Relaxed structures from a DFT study of a vacancy of Al paired with O in place of N at the 180° domain wall on (11-20) in wurtzite AlN

They can include metastable forms and reference structures, such as a clean host or a free molecule. Learned potentials proposed many of the starting structures, and made any amorphous part.

The defect with the wall at one place (Al119N119O, charge -2), relaxed in r2SCAN+rVV10:
239
Lattice="9.9454 0 0 0 10.7515 0 -0.0003 2.6871 23.3518" pbc="T T T"
N 2.794 2.966 0.816
Al 4.709 2.98 0.822
N 7.766 2.966 0.816
Al 9.681 2.981 0.821
N 0.307 4.745 0.816
Al 2.222 4.731 0.821
N 5.28 4.745 0.817
Al 7.195 4.731 0.821
N 2.794 8.342 0.817
N 7.765 8.342 0.818
Al 4.709 8.356 0.823
Al 9.681 8.357 0.823
N 0.307 10.12 0.816
Al 2.222 10.106 0.822
N 5.279 10.12 0.817
Al 7.194 10.107 0.823
N 2.801 0.275 2.347
Al 4.692 0.274 2.346
N 7.773 0.275 2.35
Al 9.664 0.274 2.343
N 0.314 2.06 2.346
Al 2.205 2.061 2.345
N 5.287 2.06 2.347
Al 7.178 2.061 2.346
Al 4.692 5.65 2.346
Al 9.665 5.65 2.344
N 2.801 5.651 2.347
N 7.774 5.651 2.348
N 0.315 7.436 2.347
Al 2.206 7.437 2.345
N 5.287 7.436 2.349
Al 7.178 7.437 2.347
N 2.794 2.958 3.893
Al 4.691 2.96 3.905
N 7.766 2.959 3.894
Al 9.664 2.96 3.903
N 0.308 4.752 3.892
Al 2.206 4.75 3.904
N 5.28 4.752 3.895
Al 7.178 4.751 3.906
N 2.794 8.334 3.894
Al 4.692 8.336 3.907
N 7.766 8.334 3.897
Al 9.664 8.335 3.903
N 0.307 10.127 3.889
Al 2.205 10.127 3.905
N 5.28 10.128 3.896
Al 7.177 10.127 3.909
N 0.306 2.062 5.441
N 5.278 2.064 5.445
N 2.793 5.647 5.444
N 7.765 5.647 5.447
N 0.306 7.436 5.441
N 5.279 7.439 5.449
N 2.793 11.022 5.445
Al 9.66 11.024 5.448
Al 2.204 2.063 5.457
Al 7.176 2.064 5.458
Al 4.691 5.646 5.459
Al 9.664 5.644 5.454
Al 2.205 7.439 5.457
Al 7.176 7.44 5.461
Al 4.691 11.023 5.459
N 7.762 11.023 5.452
N 2.793 2.958 6.992
Al 4.69 2.955 7.014
N 7.763 2.955 6.997
Al 9.661 2.953 7.012
N 0.305 4.745 6.989
Al 2.204 4.748 7.008
N 5.28 4.75 6.997
Al 7.177 4.748 7.014
N 2.793 8.336 6.994
Al 4.692 8.34 7.013
N 7.761 8.337 6.999
Al 9.659 8.337 7.001
N 0.3 10.127 6.976
Al 2.197 10.127 7.013
N 5.278 10.132 6.998
Al 7.178 10.13 7.027
N 0.313 2.052 8.541
N 5.278 2.051 8.547
N 2.803 5.656 8.537
N 7.766 5.66 8.547
N 0.307 7.425 8.524
N 2.769 11.019 8.55
Al 9.671 11.031 8.548
Al 2.2 2.058 8.569
Al 7.174 2.054 8.579
Al 9.656 5.647 8.555
Al 4.692 5.653 8.566
Al 2.195 7.438 8.561
N 5.283 7.44 8.552
Al 7.178 7.451 8.58
Al 4.662 11.021 8.573
N 7.792 11.016 8.573
O 0.385 9.993 9.855
N 5.277 10.096 10.05
N 2.793 2.98 10.06
Al 4.708 2.986 10.1
N 7.75 2.965 10.065
Al 9.684 2.98 10.113
Al 2.214 4.731 10.077
Al 7.196 4.717 10.088
N 0.309 4.766 10.056
N 5.279 4.756 10.078
N 2.747 8.338 10.083
Al 9.7 8.334 10.078
Al 4.666 8.362 10.084
N 7.798 8.369 10.083
Al 7.161 10.129 10.138
Al 2.187 10.139 10.155
N 2.739 10.972 11.633
Al 2.84 2.022 11.706
Al 7.954 1.991 11.732
N 4.803 2.115 11.718
N 9.793 2.161 11.695
Al 0.408 5.65 11.728
N 2.327 5.641 11.713
Al 5.385 5.674 11.725
N 7.304 5.658 11.711
Al 2.874 7.415 11.729
N 4.794 7.433 11.71
Al 7.885 7.426 11.729
N 9.803 7.426 11.703
Al 5.176 11.037 11.716
N 7.196 11.04 11.743
Al 0.417 2.919 13.206
Al 5.414 2.958 13.231
Al 2.913 4.73 13.241
Al 7.902 4.73 13.237
Al 5.397 8.339 13.247
N 7.273 8.318 13.242
Al 2.883 10.117 13.226
Al 7.92 10.135 13.221
N 2.318 2.958 13.257
N 7.294 2.959 13.257
N 4.807 4.755 13.253
N 9.786 4.756 13.268
N 2.31 8.314 13.258
Al 0.41 8.366 13.254
N 4.797 10.09 13.311
N 9.719 10.027 13.388
Al 0.405 11.004 14.748
Al 2.906 2.051 14.784
N 4.805 2.065 14.803
Al 7.889 2.055 14.789
N 9.78 2.064 14.814
Al 0.431 5.632 14.803
N 2.331 5.634 14.808
Al 5.403 5.644 14.796
N 7.296 5.642 14.802
Al 2.906 7.431 14.794
N 4.805 7.427 14.811
Al 7.897 7.441 14.782
N 9.787 7.398 14.822
N 2.317 11.022 14.803
Al 5.401 11.018 14.797
N 7.28 11.032 14.817
Al 0.426 2.945 16.339
Al 5.4 2.952 16.338
Al 2.915 4.742 16.343
Al 7.889 4.747 16.339
Al 0.418 8.342 16.331
Al 5.399 8.338 16.338
Al 2.903 10.129 16.334
Al 7.901 10.132 16.328
N 2.326 2.954 16.361
N 7.295 2.96 16.363
N 4.812 4.745 16.36
N 9.785 4.738 16.369
N 2.321 8.332 16.357
N 7.297 8.336 16.352
N 4.802 10.124 16.371
N 9.79 10.131 16.391
Al 2.914 2.06 17.895
N 4.812 2.061 17.912
Al 7.887 2.06 17.894
N 9.784 2.062 17.919
Al 0.426 5.646 17.895
N 2.326 5.646 17.909
Al 5.401 5.646 17.894
N 7.298 5.648 17.908
Al 2.912 7.44 17.892
N 4.811 7.437 17.909
Al 7.888 7.442 17.888
N 9.785 7.437 17.911
Al 0.428 11.022 17.903
N 2.327 11.023 17.916
Al 5.401 11.019 17.896
N 7.296 11.021 17.912
Al 0.428 2.96 19.448
Al 5.401 2.958 19.445
Al 2.914 4.75 19.446
Al 7.887 4.75 19.444
Al 0.426 8.336 19.444
Al 5.401 8.335 19.445
Al 2.915 10.126 19.447
Al 7.888 10.127 19.445
N 2.326 2.958 19.463
N 7.298 2.959 19.463
N 4.812 4.751 19.461
N 9.785 4.752 19.464
N 2.325 8.333 19.461
N 7.298 8.333 19.459
N 4.812 10.126 19.466
N 9.785 10.127 19.474
Al 5.402 5.649 21.005
Al 0.429 5.65 21.006
N 2.32 5.65 21.009
N 7.293 5.65 21.008
Al 2.915 7.436 21.004
N 4.807 7.435 21.009
Al 7.889 7.437 21.003
N 9.779 7.435 21.01
Al 0.43 11.025 21.01
N 2.321 11.026 21.012
Al 5.403 11.024 21.007
N 7.293 11.026 21.011
Al 2.916 12.812 21.006
N 4.807 12.811 21.01
Al 7.888 12.812 21.006
N 9.78 12.812 21.012
Al 0.414 2.98 22.529
N 2.33 2.966 22.541
Al 5.387 2.979 22.529
N 7.302 2.966 22.541
Al 2.901 4.73 22.529
N 4.816 4.744 22.54
Al 7.873 4.73 22.529
N 9.788 4.744 22.54
N 2.33 8.341 22.54
N 7.302 8.341 22.54
Al 0.414 8.356 22.529
Al 5.387 8.355 22.529
Al 2.901 10.105 22.53
N 4.816 10.119 22.542
Al 7.873 10.106 22.53
N 9.788 10.119 22.544

The defect with the wall at one place (Al119N119O, charge -2), relaxed in r2SCAN+rVV10:
239
Lattice="9.9454 0 0 0 10.7515 0 -0.0003 2.6871 23.3518" pbc="T T T"
N 2.801 2.966 0.819
Al 4.716 2.98 0.824
N 7.773 2.966 0.82
Al 9.688 2.98 0.825
N 0.315 4.744 0.818
Al 2.23 4.73 0.824
N 5.287 4.744 0.818
Al 7.202 4.73 0.824
N 2.801 8.341 0.82
N 7.773 8.341 0.82
Al 4.716 8.355 0.825
Al 9.688 8.356 0.826
N 0.315 10.12 0.818
Al 2.23 10.105 0.824
N 5.287 10.12 0.818
Al 7.202 10.106 0.825
N 2.808 0.274 2.349
Al 4.699 0.273 2.346
Al 9.671 0.273 2.346
N 0.321 2.059 2.349
Al 2.212 2.06 2.347
N 5.294 2.059 2.349
Al 7.185 2.06 2.349
N 2.808 5.649 2.35
Al 4.699 5.648 2.348
Al 9.672 5.648 2.347
N 0.322 7.434 2.349
Al 2.213 7.435 2.348
N 5.294 7.434 2.35
Al 7.185 7.435 2.349
N 7.78 0.273 2.352
N 7.78 5.649 2.351
N 2.8 2.956 3.896
Al 4.698 2.958 3.908
N 7.773 2.956 3.899
Al 9.671 2.958 3.907
N 0.314 4.749 3.895
Al 2.212 4.748 3.907
Al 7.184 4.748 3.908
N 5.287 4.75 3.897
N 2.8 8.332 3.897
Al 4.698 8.333 3.908
N 7.773 8.332 3.899
Al 9.671 8.333 3.906
N 0.313 10.125 3.892
Al 2.212 10.124 3.905
N 5.287 10.125 3.893
Al 7.184 10.124 3.91
N 0.312 2.06 5.445
N 5.285 2.06 5.446
N 2.799 5.644 5.448
N 7.771 5.643 5.45
N 0.313 7.433 5.445
N 5.284 7.435 5.448
N 2.799 11.02 5.444
Al 2.21 2.06 5.458
Al 7.182 2.06 5.462
Al 4.697 5.642 5.46
Al 9.67 5.641 5.458
Al 2.211 7.436 5.459
Al 7.182 7.436 5.461
Al 4.698 11.02 5.455
N 7.77 11.02 5.452
Al 9.667 11.021 5.453
N 7.769 2.949 7.004
Al 9.668 2.947 7.019
N 2.799 2.955 6.995
Al 4.697 2.95 7.018
N 0.311 4.74 6.992
Al 2.209 4.745 7.015
N 5.284 4.743 6.997
Al 7.181 4.742 7.017
N 2.799 8.333 6.999
Al 4.699 8.335 7.016
N 7.769 8.332 6.999
Al 9.667 8.333 7.008
N 0.305 10.124 6.982
Al 2.201 10.124 7.009
N 5.288 10.127 6.989
Al 7.187 10.126 7.026
N 0.313 2.048 8.549
N 7.766 5.644 8.549
N 0.308 7.427 8.536
N 5.287 7.428 8.546
N 2.78 11.022 8.539
Al 2.207 2.063 8.569
N 5.286 2.054 8.552
Al 7.185 2.051 8.582
N 2.798 5.641 8.55
Al 4.695 5.641 8.563
Al 9.663 5.642 8.554
Al 2.202 7.43 8.562
Al 7.186 7.437 8.568
Al 4.674 11.019 8.556
N 7.797 11.006 8.574
Al 9.683 11.02 8.565
O 0.425 9.982 9.867
N 5.258 10.082 10.031
N 2.801 2.959 10.09
Al 4.679 2.959 10.132
N 7.772 2.961 10.098
Al 2.193 4.727 10.121
Al 7.182 4.736 10.123
N 0.308 4.764 10.077
N 5.29 4.754 10.099
N 2.788 8.324 10.102
Al 4.677 8.329 10.111
N 7.806 8.342 10.099
Al 9.685 8.327 10.116
Al 2.24 10.134 10.139
Al 7.15 10.115 10.138
Al 9.671 2.938 10.154
Al 2.145 1.994 11.631
N 5.274 2.125 11.643
N 0.306 2.158 11.636
N 2.797 5.644 11.636
Al 4.714 5.67 11.637
N 7.773 5.653 11.637
Al 9.694 5.656 11.634
N 0.316 7.43 11.631
Al 2.223 7.41 11.646
N 5.29 7.435 11.631
Al 7.214 7.427 11.648
N 2.875 11.034 11.603
Al 7.239 2.023 11.658
Al 4.961 11.03 11.669
N 7.268 10.965 11.721
Al 0.403 2.961 13.244
Al 2.883 10.127 13.23
Al 7.976 10.142 13.193
N 2.344 2.958 13.285
Al 5.388 2.99 13.269
N 7.306 2.982 13.291
Al 2.9 4.71 13.274
Al 7.888 4.734 13.283
N 4.82 4.761 13.279
N 9.794 4.76 13.286
N 2.341 8.331 13.266
N 7.31 8.338 13.273
Al 0.41 8.375 13.287
Al 5.407 8.37 13.281
N 4.783 10.1 13.31
N 9.777 10.048 13.377
Al 7.903 2.05 14.79
Al 2.922 2.053 14.786
N 4.817 2.062 14.812
N 9.786 2.069 14.823
Al 0.443 5.64 14.802
N 2.335 5.647 14.811
Al 5.412 5.657 14.796
N 7.3 5.657 14.816
Al 2.923 7.441 14.784
N 4.815 7.435 14.813
Al 7.911 7.45 14.783
N 9.796 7.402 14.828
Al 0.421 11.014 14.76
N 2.326 11.029 14.807
Al 5.424 11.02 14.784
N 7.303 11.029 14.806
Al 0.438 2.951 16.346
Al 5.412 2.956 16.344
Al 2.924 4.747 16.347
Al 7.899 4.75 16.347
Al 0.433 8.347 16.338
Al 5.413 8.343 16.344
Al 2.919 10.133 16.333
Al 7.91 10.135 16.326
N 2.338 2.959 16.367
N 7.306 2.962 16.366
N 9.795 4.744 16.371
N 4.822 4.751 16.362
N 2.335 8.336 16.357
N 7.309 8.338 16.359
N 4.819 10.129 16.366
N 9.8 10.134 16.394
Al 2.925 2.063 17.899
N 4.822 2.064 17.915
Al 7.897 2.062 17.896
N 9.795 2.065 17.922
Al 0.437 5.649 17.898
N 2.336 5.649 17.912
Al 5.411 5.649 17.897
N 7.308 5.651 17.913
Al 2.922 7.444 17.892
N 4.821 7.44 17.911
Al 7.899 7.445 17.893
N 9.796 7.44 17.914
Al 0.439 11.025 17.906
N 2.339 11.025 17.916
Al 5.412 11.022 17.895
N 7.307 11.024 17.912
Al 5.411 2.96 19.449
Al 2.924 4.752 19.449
Al 7.897 4.752 19.449
Al 0.437 8.338 19.448
Al 5.411 8.337 19.448
Al 2.925 10.128 19.448
Al 7.898 10.129 19.446
Al 0.437 2.962 19.452
N 2.336 2.961 19.467
N 7.308 2.96 19.466
N 4.822 4.753 19.464
N 9.794 4.754 19.467
N 2.336 8.335 19.463
N 7.308 8.335 19.463
N 4.822 10.128 19.466
N 9.795 10.129 19.476
Al 0.438 5.651 21.009
N 2.329 5.651 21.012
Al 5.411 5.65 21.008
N 7.302 5.651 21.012
Al 2.924 7.438 21.006
N 4.815 7.436 21.011
Al 7.898 7.438 21.007
N 9.788 7.436 21.012
Al 0.439 11.026 21.013
N 2.33 11.027 21.014
Al 5.412 11.025 21.008
N 7.302 11.027 21.013
Al 2.925 12.813 21.009
N 4.816 12.812 21.012
Al 7.897 12.813 21.008
N 9.788 12.813 21.015
Al 0.422 2.981 22.533
N 2.338 2.966 22.544
Al 5.395 2.98 22.532
N 7.31 2.966 22.544
Al 2.909 4.73 22.531
N 4.824 4.744 22.542
Al 7.881 4.73 22.532
N 9.797 4.745 22.544
N 2.338 8.341 22.543
N 7.31 8.341 22.543
Al 0.422 8.356 22.532
Al 5.395 8.356 22.531
Al 2.909 10.105 22.532
N 4.824 10.12 22.543
Al 7.881 10.106 22.532
N 9.797 10.12 22.546

The defect with the wall at one place (Al119N119O, charge -2), relaxed in r2SCAN+rVV10:
239
Lattice="9.9454 0 0 0 10.7515 0 -0.0003 2.6871 23.3518" pbc="T T T"
N 2.801 2.966 0.819
Al 4.716 2.979 0.824
N 7.773 2.966 0.819
Al 9.688 2.98 0.825
N 0.314 4.744 0.818
Al 2.229 4.73 0.824
N 5.287 4.743 0.818
Al 7.202 4.73 0.824
N 2.801 8.342 0.82
N 7.773 8.342 0.82
Al 4.716 8.355 0.825
Al 9.688 8.356 0.826
N 0.314 10.119 0.818
Al 2.229 10.106 0.824
N 5.287 10.119 0.818
Al 7.202 10.106 0.824
N 2.809 0.274 2.349
Al 4.7 0.272 2.347
N 7.782 0.274 2.349
Al 9.673 0.273 2.346
N 0.323 2.059 2.348
Al 2.214 2.06 2.348
N 5.296 2.059 2.349
Al 7.187 2.06 2.348
N 2.809 5.649 2.349
Al 4.7 5.648 2.348
N 7.782 5.649 2.349
Al 9.673 5.648 2.347
N 0.323 7.434 2.349
Al 2.214 7.435 2.348
N 5.295 7.434 2.349
Al 7.186 7.435 2.348
N 2.804 2.956 3.896
Al 4.701 2.957 3.907
N 7.776 2.956 3.897
Al 9.674 2.958 3.907
N 0.318 4.75 3.894
Al 2.215 4.748 3.907
N 5.29 4.75 3.896
Al 7.188 4.748 3.907
N 2.803 8.332 3.897
Al 4.701 8.333 3.907
N 7.776 8.332 3.897
Al 9.674 8.333 3.906
N 0.317 10.125 3.891
Al 2.215 10.125 3.906
N 5.29 10.125 3.894
Al 7.187 10.124 3.906
N 0.318 2.06 5.445
N 5.29 2.06 5.446
N 2.803 5.644 5.448
N 7.776 5.643 5.447
N 0.317 7.434 5.444
N 5.289 7.435 5.447
N 2.805 11.02 5.446
N 7.775 11.021 5.445
Al 2.216 2.06 5.46
Al 7.189 2.061 5.461
Al 4.701 5.642 5.46
Al 9.674 5.641 5.457
Al 2.215 7.436 5.46
Al 7.187 7.435 5.458
Al 4.703 11.02 5.457
Al 9.672 11.022 5.452
Al 9.676 2.948 7.02
N 2.806 2.955 6.996
Al 4.705 2.951 7.017
N 7.779 2.952 6.999
N 0.318 4.741 6.992
Al 2.216 4.745 7.015
N 5.29 4.744 6.997
Al 7.188 4.743 7.014
N 2.803 8.333 6.999
Al 4.702 8.334 7.014
N 7.775 8.332 6.993
Al 9.673 8.335 7.007
N 0.313 10.126 6.981
Al 2.208 10.125 7.012
N 5.293 10.124 6.992
Al 7.193 10.125 7.016
N 5.302 2.051 8.547
N 2.806 5.644 8.549
N 7.771 5.649 8.543
N 0.312 7.43 8.535
N 5.292 7.431 8.546
N 2.796 11.022 8.546
N 0.324 2.046 8.552
Al 2.219 2.064 8.575
Al 7.202 2.052 8.58
Al 4.702 5.641 8.565
Al 9.669 5.645 8.555
Al 2.206 7.431 8.565
Al 7.191 7.441 8.565
Al 4.693 11.017 8.561
N 7.8 11.006 8.553
Al 9.683 11.02 8.565
O 0.436 9.976 9.855
N 2.83 2.958 10.088
Al 4.71 2.957 10.119
N 7.778 2.968 10.095
Al 2.203 4.729 10.115
Al 7.195 4.744 10.113
N 0.312 4.775 10.078
N 5.297 4.757 10.102
N 2.792 8.321 10.105
Al 4.689 8.328 10.109
N 7.798 8.337 10.096
Al 9.682 8.326 10.113
Al 2.241 10.13 10.129
N 5.261 10.099 10.066
Al 7.178 10.136 10.14
Al 9.685 2.942 10.15
N 0.389 2.225 11.645
N 5.299 7.432 11.648
N 7.562 11.014 11.637
Al 2.175 2.042 11.673
Al 7.225 2.021 11.665
N 5.294 2.093 11.656
N 2.803 5.64 11.658
Al 4.697 5.647 11.666
Al 9.679 5.638 11.665
N 7.784 5.651 11.654
N 0.321 7.437 11.651
Al 2.209 7.431 11.677
Al 7.193 7.443 11.668
N 2.839 11.014 11.652
Al 4.779 11.024 11.675
Al 9.699 2.942 13.152
N 2.825 2.972 13.203
Al 4.723 2.983 13.18
N 7.767 2.967 13.201
Al 2.203 4.709 13.182
Al 7.212 4.723 13.185
N 0.292 4.758 13.217
N 5.293 4.753 13.192
N 2.821 8.332 13.18
N 7.751 8.32 13.203
Al 4.721 8.363 13.186
Al 9.675 8.38 13.193
Al 2.154 10.104 13.17
N 5.284 10.104 13.226
Al 7.263 10.128 13.162
N 0.336 10.027 13.329
Al 2.915 2.046 14.82
Al 7.888 2.037 14.816
N 4.835 2.059 14.831
N 9.791 2.058 14.841
N 7.295 5.645 14.836
Al 0.408 5.664 14.833
N 2.329 5.654 14.828
Al 5.387 5.665 14.822
Al 2.896 7.423 14.808
N 4.815 7.425 14.833
Al 7.869 7.41 14.824
N 9.764 7.402 14.847
Al 0.413 11.028 14.807
Al 5.394 11.035 14.819
N 7.303 11.032 14.844
N 2.355 11.052 14.837
Al 0.434 2.954 16.341
Al 5.412 2.959 16.342
Al 7.895 4.742 16.345
Al 2.917 4.75 16.34
Al 5.403 8.341 16.341
Al 0.425 8.352 16.32
Al 2.916 10.134 16.331
Al 7.896 10.127 16.345
N 2.327 2.969 16.367
N 7.299 2.961 16.368
N 4.809 4.746 16.364
N 9.783 4.74 16.376
N 2.32 8.342 16.354
N 7.291 8.338 16.366
N 4.81 10.122 16.373
N 9.778 10.131 16.396
Al 2.917 2.064 17.899
N 4.815 2.064 17.914
Al 7.893 2.061 17.901
N 9.79 2.065 17.922
Al 5.403 5.649 17.898
N 7.301 5.648 17.913
Al 0.43 5.652 17.9
N 2.329 5.651 17.912
Al 2.912 7.445 17.892
N 4.811 7.439 17.912
Al 7.894 7.441 17.897
N 9.79 7.443 17.91
Al 0.433 11.025 17.908
N 2.331 11.024 17.918
Al 5.403 11.023 17.902
N 7.298 11.024 17.921
Al 5.405 2.96 19.449
Al 2.918 4.753 19.448
Al 7.891 4.752 19.449
Al 0.43 8.338 19.446
Al 5.404 8.336 19.448
Al 2.918 10.128 19.45
Al 0.432 2.962 19.451
N 2.331 2.961 19.466
N 7.303 2.96 19.466
N 4.816 4.752 19.464
N 9.789 4.754 19.467
N 2.329 8.336 19.463
N 7.302 8.334 19.465
N 4.816 10.127 19.469
Al 7.892 10.127 19.452
N 9.788 10.129 19.476
Al 5.407 5.65 21.008
Al 0.434 5.651 21.009
N 2.325 5.652 21.012
N 7.298 5.651 21.013
Al 2.92 7.438 21.006
N 4.811 7.435 21.011
Al 7.894 7.437 21.008
N 9.784 7.436 21.012
Al 0.435 11.026 21.013
N 2.326 11.027 21.015
Al 5.407 11.025 21.01
N 7.298 11.027 21.016
Al 2.921 12.813 21.009
N 4.812 12.812 21.012
Al 7.894 12.813 21.009
N 9.784 12.813 21.015
Al 0.42 2.981 22.533
N 2.336 2.967 22.543
Al 5.393 2.98 22.532
N 7.308 2.967 22.544
Al 2.906 4.731 22.531
N 4.822 4.744 22.542
Al 7.879 4.73 22.532
N 9.794 4.745 22.543
N 2.336 8.342 22.542
N 7.308 8.341 22.543
Al 0.42 8.356 22.532
Al 5.393 8.355 22.532
Al 2.907 10.106 22.533
N 4.822 10.119 22.544
Al 7.879 10.106 22.533
N 9.795 10.119 22.546

The defect with the wall at one place (Al119N119O, charge -2), relaxed in r2SCAN+rVV10:
239
Lattice="9.9454 0 0 0 10.7515 0 -0.0003 2.6871 23.3518" pbc="T T T"
N 2.798 2.967 0.818
Al 4.713 2.979 0.823
N 7.771 2.967 0.819
Al 9.686 2.98 0.824
N 0.312 4.744 0.818
Al 2.227 4.731 0.823
N 5.285 4.743 0.818
Al 7.2 4.731 0.824
N 2.798 8.342 0.819
N 7.771 8.343 0.82
Al 4.713 8.355 0.825
Al 9.686 8.356 0.825
N 0.312 10.12 0.818
Al 2.227 10.106 0.824
N 5.284 10.119 0.818
Al 7.199 10.107 0.824
N 2.808 0.274 2.349
Al 4.699 0.273 2.347
N 7.781 0.274 2.349
Al 9.672 0.273 2.346
N 0.322 2.059 2.348
Al 2.213 2.061 2.347
N 5.295 2.059 2.348
Al 7.186 2.06 2.348
N 2.808 5.65 2.349
Al 4.699 5.648 2.348
N 7.781 5.65 2.349
Al 9.672 5.649 2.347
N 0.322 7.434 2.349
Al 2.213 7.436 2.348
N 5.295 7.434 2.349
Al 7.186 7.436 2.348
N 2.804 2.957 3.896
Al 4.702 2.958 3.907
N 7.777 2.957 3.897
Al 9.675 2.959 3.907
Al 2.216 4.749 3.907
Al 7.188 4.749 3.907
N 0.318 4.75 3.894
N 5.29 4.75 3.896
N 2.804 8.333 3.897
Al 4.702 8.333 3.908
N 7.776 8.332 3.897
Al 9.675 8.334 3.906
N 0.318 10.126 3.892
Al 2.216 10.125 3.907
N 5.29 10.125 3.894
Al 7.188 10.125 3.907
N 0.32 2.061 5.445
N 5.293 2.061 5.446
N 2.805 5.645 5.448
N 7.778 5.644 5.447
N 0.319 7.435 5.444
N 5.291 7.436 5.448
N 2.807 11.021 5.446
N 7.777 11.022 5.446
Al 2.217 2.061 5.46
Al 7.191 2.062 5.461
Al 4.703 5.643 5.46
Al 9.676 5.642 5.457
Al 2.217 7.437 5.46
Al 7.189 7.436 5.459
Al 4.705 11.02 5.457
Al 9.674 11.022 5.452
Al 9.68 2.949 7.02
N 2.809 2.956 6.996
Al 4.708 2.951 7.018
N 7.782 2.953 7
N 0.321 4.742 6.992
Al 2.219 4.746 7.015
N 5.294 4.745 6.997
Al 7.192 4.744 7.015
N 2.807 8.334 7
Al 4.706 8.335 7.015
N 7.779 8.333 6.994
Al 9.677 8.336 7.008
N 0.316 10.127 6.982
Al 2.211 10.126 7.013
N 5.296 10.126 6.991
Al 7.196 10.126 7.018
N 5.306 2.052 8.548
N 2.811 5.645 8.549
N 7.777 5.65 8.543
N 0.318 7.432 8.536
N 5.297 7.432 8.547
N 2.799 11.023 8.547
N 0.328 2.048 8.552
Al 2.223 2.065 8.573
Al 7.206 2.052 8.58
Al 4.707 5.642 8.565
Al 9.674 5.648 8.554
Al 2.212 7.433 8.566
Al 7.197 7.442 8.566
Al 4.696 11.018 8.56
N 7.805 11.008 8.555
Al 9.689 11.021 8.566
O 0.442 9.981 9.86
N 2.834 2.96 10.086
Al 4.714 2.958 10.121
N 7.785 2.969 10.095
Al 2.209 4.732 10.118
Al 7.203 4.745 10.116
N 0.318 4.777 10.076
N 5.304 4.757 10.1
N 2.8 8.323 10.107
Al 4.697 8.327 10.112
N 7.806 8.34 10.096
Al 9.691 8.328 10.116
Al 2.247 10.132 10.136
N 5.266 10.096 10.061
Al 7.181 10.136 10.14
Al 9.692 2.945 10.151
N 0.393 2.235 11.65
N 7.53 11.011 11.649
Al 2.185 2.045 11.664
Al 7.23 2.029 11.662
N 5.292 2.103 11.661
N 2.809 5.635 11.659
Al 4.709 5.644 11.661
N 7.788 5.648 11.658
Al 9.691 5.638 11.662
N 0.328 7.443 11.653
Al 2.221 7.432 11.673
N 5.306 7.436 11.652
Al 7.209 7.446 11.665
N 2.852 11.014 11.656
Al 4.805 11.023 11.668
Al 9.693 2.928 13.174
N 2.831 2.964 13.23
Al 4.706 2.962 13.212
N 7.79 2.969 13.218
Al 2.203 4.73 13.216
Al 7.199 4.74 13.214
N 0.319 4.764 13.233
N 5.306 4.755 13.214
N 2.834 8.316 13.208
Al 4.708 8.336 13.221
N 7.786 8.32 13.218
Al 9.687 8.365 13.229
Al 2.184 10.127 13.212
N 5.296 10.097 13.25
Al 7.222 10.134 13.188
N 0.401 10.013 13.385
Al 2.218 2.036 14.726
Al 7.218 2.037 14.724
N 5.303 2.057 14.747
N 2.803 5.654 14.746
Al 4.714 5.666 14.732
Al 9.677 5.652 14.744
Al 2.208 7.42 14.721
Al 7.208 7.417 14.734
Al 4.726 11.042 14.733
Al 9.693 11.023 14.694
N 0.307 2.056 14.758
N 7.76 5.646 14.759
N 0.3 7.39 14.769
N 5.293 7.421 14.755
N 2.833 11.049 14.751
N 7.765 11.027 14.759
Al 0.407 2.969 16.37
N 2.324 2.97 16.386
Al 5.391 2.973 16.367
N 7.301 2.963 16.388
Al 2.897 4.728 16.367
N 4.814 4.738 16.382
Al 7.868 4.724 16.379
N 9.777 4.731 16.396
N 7.3 8.345 16.385
Al 0.405 8.371 16.353
N 2.324 8.35 16.373
Al 5.388 8.357 16.37
Al 2.896 10.116 16.358
N 4.815 10.116 16.393
Al 7.877 10.115 16.373
N 9.77 10.127 16.415
Al 2.912 2.062 17.892
Al 5.398 5.65 17.893
Al 0.426 5.652 17.892
N 2.318 5.653 17.91
N 7.288 5.653 17.917
Al 2.908 7.443 17.884
N 4.801 7.434 17.912
Al 7.891 7.439 17.893
N 9.779 7.437 17.911
Al 0.424 11.025 17.902
N 2.318 11.028 17.916
Al 5.398 11.024 17.898
N 7.285 11.029 17.923
N 4.803 12.811 17.914
Al 7.888 12.809 17.898
N 9.776 12.812 17.924
Al 5.398 2.96 19.449
Al 2.911 4.752 19.447
Al 0.425 8.338 19.447
Al 5.398 8.336 19.448
Al 2.911 10.127 19.448
Al 0.426 2.962 19.452
N 2.324 2.96 19.465
N 7.296 2.96 19.466
N 4.809 4.753 19.462
Al 7.886 4.751 19.451
N 9.783 4.755 19.465
N 2.323 8.334 19.461
N 7.296 8.334 19.464
N 4.808 10.127 19.468
Al 7.886 10.127 19.452
N 9.783 10.128 19.476
Al 5.402 5.649 21.006
Al 0.429 5.651 21.007
N 2.32 5.652 21.01
N 7.293 5.651 21.013
Al 2.915 7.438 21.004
N 4.806 7.435 21.011
Al 7.888 7.438 21.007
N 9.779 7.436 21.011
Al 0.429 11.026 21.012
N 2.321 11.027 21.013
Al 5.402 11.024 21.009
N 7.292 11.027 21.015
Al 2.916 12.813 21.007
N 4.807 12.811 21.011
Al 7.888 12.813 21.009
N 9.779 12.812 21.015
Al 0.417 2.981 22.532
N 2.332 2.967 22.543
Al 5.389 2.979 22.531
N 7.304 2.967 22.543
Al 2.903 4.731 22.53
N 4.818 4.744 22.541
Al 7.875 4.731 22.532
N 9.791 4.744 22.542
N 2.332 8.342 22.541
N 7.304 8.342 22.542
Al 0.417 8.355 22.531
Al 5.389 8.355 22.531
Al 2.903 10.106 22.532
N 4.818 10.119 22.544
Al 7.876 10.106 22.533
N 9.791 10.119 22.546
